Relaxed structures from a DFT study of a free-standing (100) film of 6 cation layers cut from polar orthorhombic (Pca21) HfO2; polar axis c, with 1 × (O replaced by NH) on each face per 25 Å² cell

They can include metastable forms, forms that only their symmetry keeps from distorting, and reference structures, such as a clean host or a free molecule. Many lattices were held, and may come from another functional. Learned potentials proposed many of the starting structures, and made any amorphous part.

A film (2 H, 12 Hf, 2 N and 22 O atoms), relaxed in r2SCAN+rVV10:
38
Lattice="5.0147 0 0 0 5.0381 0 0 0 31.4" pbc="T T F"
H 2.406 2.424 6.979
N 2.404 2.502 7.995
O 4.971 0.123 8.255
Hf 1.215 3.823 9.063
Hf 3.684 1.31 9.212
O 4.773 2.833 9.931
O 2.39 5.037 10.179
O 2.369 2.521 10.647
O 4.786 0.368 10.981
Hf 3.687 3.766 11.611
Hf 1.313 1.269 11.904
O 0.3 2.986 12.514
O 2.668 0.003 12.9
O 2.678 2.524 13.229
O 0.31 0.497 13.655
Hf 1.326 3.774 14.228
Hf 3.679 1.262 14.548
O 4.685 3.03 15.118
O 2.324 0.003 15.559
O 2.324 2.522 15.841
O 4.685 0.511 16.282
Hf 3.68 3.781 16.852
Hf 1.326 1.255 17.172
O 0.31 3.016 17.745
O 2.679 0.005 18.171
O 2.668 2.522 18.5
O 0.301 0.467 18.886
Hf 1.314 3.788 19.496
Hf 3.688 1.247 19.789
O 4.787 2.888 20.419
O 2.369 0.002 20.753
O 2.391 2.518 21.221
O 4.774 0.314 21.468
Hf 3.685 3.829 22.188
Hf 1.216 1.304 22.336
O 4.972 2.642 23.144
N 2.405 5.021 23.405
H 2.406 4.943 24.421

A film (2 H, 12 Hf, 2 N and 22 O atoms), relaxed in r2SCAN+rVV10:
38
Lattice="5.0147 0 0 0 5.0381 0 0 0 31.3" pbc="T T F"
H 0.096 0.336 6.989
N 0.041 0.177 7.996
O 2.487 2.521 7.971
Hf 1.297 3.775 8.916
Hf 3.691 1.344 9.091
O 4.794 2.878 9.792
O 2.41 5.035 10.042
O 2.395 2.526 10.574
O 4.799 0.401 10.814
Hf 3.714 3.793 11.486
Hf 1.322 1.276 11.788
O 0.309 2.994 12.396
O 2.678 0.013 12.775
O 2.685 2.534 13.131
O 0.308 0.494 13.521
Hf 1.338 3.782 14.113
Hf 3.69 1.272 14.432
O 4.705 3.03 15.007
O 2.337 0.012 15.439
O 2.341 2.531 15.736
O 4.703 0.513 16.164
Hf 3.695 3.789 16.74
Hf 1.338 1.264 17.06
O 0.319 3.019 17.637
O 2.69 0.013 18.056
O 2.679 2.529 18.394
O 0.31 0.472 18.772
Hf 1.326 3.796 19.386
Hf 3.701 1.256 19.679
O 4.803 2.892 20.313
O 2.383 0.009 20.642
O 2.406 2.526 21.115
O 4.788 0.321 21.359
Hf 3.698 3.838 22.08
Hf 1.228 1.314 22.228
O 4.985 2.651 23.038
N 2.418 5.031 23.296
H 2.419 4.955 24.311
